Relaxed structures: I4/mmm SnF4(001) on Fm-3m HgF2(110)

4 cells of SnF4(001) on 3 of HgF2(110), with [110] along [001]; the film is strained by +2.2% and −3.6% in the plane and +0.2% along its normal. The learned potential PET-MAD placed the film on the substrate, for up to three pairs of terminations. DFT then relaxed up to 6 Å on each side of the interface, with the rest of the substrate held and the rest of the film rigid, and the same atoms of each slab alone.

The interface (152 F, 36 Hg and 20 Sn atoms), relaxed in r2SCAN+rVV10:
208
Lattice="0 5.54 0 -11.7521 0 0 0 0 57.6" pbc="T T F"
F -11.363 1.44 7.108
F -7.446 1.44 7.108
F -3.529 1.44 7.108
F -8.228 4.096 7.116
F -4.311 4.096 7.116
F -0.393 4.096 7.116
Hg -9.794 2.766 7.227
Hg -5.877 2.766 7.227
Hg -1.959 2.766 7.227
F -9.604 1.333 9.235
F -5.686 1.333 9.235
F -1.769 1.333 9.235
F -9.986 4.19 9.241
F -6.069 4.19 9.241
F -2.151 4.19 9.241
Hg -7.839 5.534 9.162
Hg -3.922 5.534 9.162
Hg -0.005 5.534 9.162
F -11.682 1.396 11.192
F -7.764 1.396 11.192
F -3.847 1.396 11.192
Hg -9.792 2.77 11.196
Hg -5.875 2.77 11.196
Hg -1.957 2.77 11.196
F -7.906 4.145 11.194
F -3.988 4.145 11.194
F -0.071 4.145 11.194
Hg -7.835 0 13.146
Hg -3.917 0 13.146
Hg 0 0 13.146
F -9.793 1.385 13.146
F -5.876 1.385 13.146
F -1.959 1.385 13.146
F -9.793 4.155 13.146
F -5.876 4.155 13.146
F -1.959 4.155 13.146
F -7.835 1.385 15.104
F -3.917 1.385 15.104
F 0 1.385 15.104
Hg -9.793 2.77 15.104
Hg -5.876 2.77 15.104
Hg -1.959 2.77 15.104
F -7.835 4.155 15.104
F -3.917 4.155 15.104
F 0 4.155 15.104
Hg -7.835 0 17.063
Hg -3.917 0 17.063
Hg 0 0 17.063
F -9.793 1.385 17.063
F -5.876 1.385 17.063
F -1.959 1.385 17.063
F -9.793 4.155 17.063
F -5.876 4.155 17.063
F -1.959 4.155 17.063
F -7.835 1.385 19.022
F -3.917 1.385 19.022
F 0 1.385 19.022
Hg -9.793 2.77 19.022
Hg -5.876 2.77 19.022
Hg -1.959 2.77 19.022
F -7.835 4.155 19.022
F -3.917 4.155 19.022
F 0 4.155 19.022
Hg -7.835 0 20.98
Hg -3.917 0 20.98
Hg 0 0 20.98
F -9.793 1.385 20.98
F -5.876 1.385 20.98
F -1.959 1.385 20.98
F -9.793 4.155 20.98
F -5.876 4.155 20.98
F -1.959 4.155 20.98
F -7.835 1.385 22.939
F -3.917 1.385 22.939
F 0 1.385 22.939
Hg -9.793 2.77 22.939
Hg -5.876 2.77 22.939
Hg -1.959 2.77 22.939
F -7.835 4.155 22.939
F -3.917 4.155 22.939
F 0 4.155 22.939
Hg -7.828 0.001 24.867
F -9.713 1.373 24.886
F -5.781 1.384 24.881
F -1.897 1.374 24.905
F -2.023 4.143 24.889
F -9.888 4.157 24.893
F -5.936 4.169 24.889
Hg -3.906 5.533 24.885
Hg -0.01 5.536 24.865
F -11.587 1.408 26.796
F -7.634 1.4 26.824
F -8.018 4.097 26.777
F -4.058 4.127 26.85
F -0.177 4.11 26.845
F -3.741 1.427 26.859
Hg -9.795 2.754 26.873
Hg -5.851 2.76 26.867
Hg -1.962 2.774 26.916
Hg -11.721 0.002 28.766
F -9.416 1.241 28.796
F -6.239 4.144 28.824
Hg -7.808 5.485 28.751
Hg -3.926 0.025 28.859
F -1.54 1.349 28.911
F -10.156 4.183 28.905
F -5.516 1.317 28.964
F -2.363 4.253 29.001
F -3.505 2.036 31.257
F -9.315 2.069 31.343
F -0.487 5.008 31.313
F -6.489 5.064 31.333
F -1.924 3.46 33.048
F -4.859 3.642 33.045
Sn -3.474 2.159 33.125
F -7.795 3.463 33.142
F -10.745 3.62 33.127
F -2.082 0.686 33.161
F -10.895 0.851 33.224
F -5.022 0.858 33.194
Sn -9.346 2.158 33.211
Sn -6.411 4.936 33.204
Sn -0.534 4.928 33.19
F -7.959 0.691 33.266
F -3.468 2.218 35.016
F -6.422 2.13 35.147
F -0.558 2.133 35.147
F -9.364 2.198 35.101
F -9.375 4.926 35.149
F -6.377 4.875 35.093
F -3.487 4.935 35.147
F -0.566 4.887 35.078
F -10.833 0.761 37.037
F -7.893 0.762 37.038
F -4.957 0.761 37.037
F -2.017 0.762 37.038
Sn -6.424 2.148 37.038
Sn -0.547 2.148 37.038
F -10.831 3.532 37.038
F -7.895 3.531 37.037
F -4.955 3.532 37.038
F -2.019 3.531 37.037
Sn -9.362 4.918 37.038
Sn -3.486 4.918 37.038
F -9.364 2.148 38.948
F -6.425 2.144 38.94
F -3.487 2.148 38.948
F -0.549 2.144 38.94
F -9.363 4.914 38.94
F -6.426 4.918 38.948
F -3.487 4.914 38.94
F -0.549 4.918 38.948
F -7.895 0.761 40.85
F -2.019 0.761 40.85
F -10.833 3.531 40.85
F -4.957 3.531 40.85
F -10.831 0.762 40.85
F -4.955 0.762 40.85
Sn -9.362 2.148 40.851
Sn -3.486 2.148 40.851
F -7.893 3.532 40.85
F -2.017 3.532 40.85
Sn -6.424 4.918 40.851
Sn -0.547 4.918 40.851
F -9.363 2.144 42.752
F -6.426 2.148 42.761
F -3.487 2.144 42.752
F -0.549 2.148 42.761
F -9.364 4.918 42.761
F -6.425 4.914 42.752
F -3.487 4.918 42.761
F -0.549 4.914 42.752
F -10.833 0.761 44.662
F -7.893 0.762 44.663
F -4.957 0.761 44.662
F -2.017 0.762 44.663
Sn -6.424 2.148 44.664
Sn -0.547 2.148 44.664
F -10.831 3.532 44.663
F -7.895 3.531 44.662
F -4.955 3.532 44.663
F -2.019 3.531 44.662
Sn -9.362 4.918 44.664
Sn -3.486 4.918 44.664
F -6.427 2.148 46.556
F -0.551 2.148 46.556
F -9.365 4.918 46.556
F -3.489 4.918 46.556
F -9.366 2.146 46.685
F -3.49 2.146 46.685
F -6.428 4.916 46.685
F -0.552 4.916 46.685
F -10.832 0.756 48.593
F -7.89 0.757 48.593
F -4.956 0.756 48.593
F -2.014 0.757 48.593
Sn -9.361 2.139 48.578
Sn -3.485 2.139 48.578
F -10.828 3.527 48.593
F -7.894 3.526 48.593
F -4.952 3.527 48.593
F -2.018 3.526 48.593
Sn -6.423 4.909 48.578
Sn -0.547 4.909 48.578
F -9.365 2.139 50.456
F -3.489 2.139 50.456
F -6.427 4.909 50.456
F -0.55 4.909 50.456

The strained slab of I4/mmm SnF4(001) alone (80 F and 20 Sn atoms), relaxed in r2SCAN+rVV10:
100
Lattice="0 5.54 0 -11.7521 0 0 0 0 33.6" pbc="T T F"
F -9.36 2.167 7.305
F -3.484 2.165 7.303
F -6.425 4.938 7.307
F -0.541 4.944 7.306
F -7.786 3.445 9.149
F -7.991 0.68 9.152
F -2.119 0.676 9.159
F -10.934 0.896 9.155
F -5.055 0.891 9.158
Sn -9.358 2.171 9.179
Sn -3.483 2.169 9.177
F -1.913 3.451 9.153
F -10.725 3.663 9.155
F -4.845 3.666 9.156
Sn -6.424 4.939 9.181
Sn -0.545 4.942 9.181
F -6.422 2.127 11.126
F -0.543 2.13 11.129
F -9.36 2.183 11.07
F -3.484 2.178 11.066
F -9.359 4.9 11.125
F -6.426 4.949 11.07
F -3.486 4.896 11.132
F -0.538 4.952 11.07
F -10.828 0.756 13.017
F -7.888 0.757 13.017
F -4.952 0.756 13.017
F -2.012 0.757 13.017
Sn -6.419 2.143 13.018
Sn -0.543 2.143 13.018
F -10.826 3.527 13.017
F -7.89 3.526 13.017
F -4.95 3.527 13.017
F -2.014 3.526 13.017
Sn -9.357 4.913 13.018
Sn -3.481 4.913 13.018
F -9.359 2.144 14.928
F -6.421 2.139 14.919
F -3.483 2.144 14.928
F -0.545 2.139 14.919
F -9.359 4.909 14.919
F -6.421 4.914 14.928
F -3.483 4.909 14.919
F -0.545 4.914 14.928
F -10.826 0.757 16.83
F -7.89 0.756 16.829
F -4.95 0.757 16.83
F -2.014 0.756 16.829
Sn -9.357 2.143 16.831
Sn -3.481 2.143 16.831
F -10.828 3.526 16.829
F -7.888 3.527 16.83
F -4.952 3.526 16.829
F -2.012 3.527 16.83
Sn -6.419 4.913 16.831
Sn -0.543 4.913 16.831
F -9.359 2.139 18.732
F -6.421 2.144 18.741
F -3.483 2.139 18.732
F -0.545 2.144 18.741
F -9.359 4.914 18.741
F -6.421 4.909 18.732
F -3.483 4.914 18.741
F -0.545 4.909 18.732
F -10.828 0.756 20.642
F -7.888 0.757 20.643
F -4.952 0.756 20.642
F -2.012 0.757 20.643
Sn -6.419 2.143 20.643
Sn -0.543 2.143 20.643
F -10.826 3.527 20.643
F -7.89 3.526 20.642
F -4.95 3.527 20.643
F -2.014 3.526 20.642
Sn -9.357 4.913 20.643
Sn -3.481 4.913 20.643
F -6.422 2.144 22.536
F -0.546 2.144 22.536
F -9.36 4.914 22.536
F -3.484 4.914 22.536
F -9.361 2.141 22.665
F -3.485 2.141 22.665
F -6.423 4.911 22.665
F -0.547 4.911 22.665
F -10.827 0.751 24.572
F -7.885 0.752 24.573
F -4.951 0.751 24.572
F -2.009 0.752 24.573
Sn -9.356 2.134 24.558
Sn -3.48 2.134 24.558
F -10.823 3.522 24.573
F -7.889 3.521 24.572
F -4.947 3.522 24.573
F -2.013 3.521 24.572
Sn -6.418 4.904 24.558
Sn -0.542 4.904 24.558
F -9.36 2.135 26.435
F -3.484 2.135 26.435
F -6.422 4.905 26.435
F -0.546 4.905 26.435
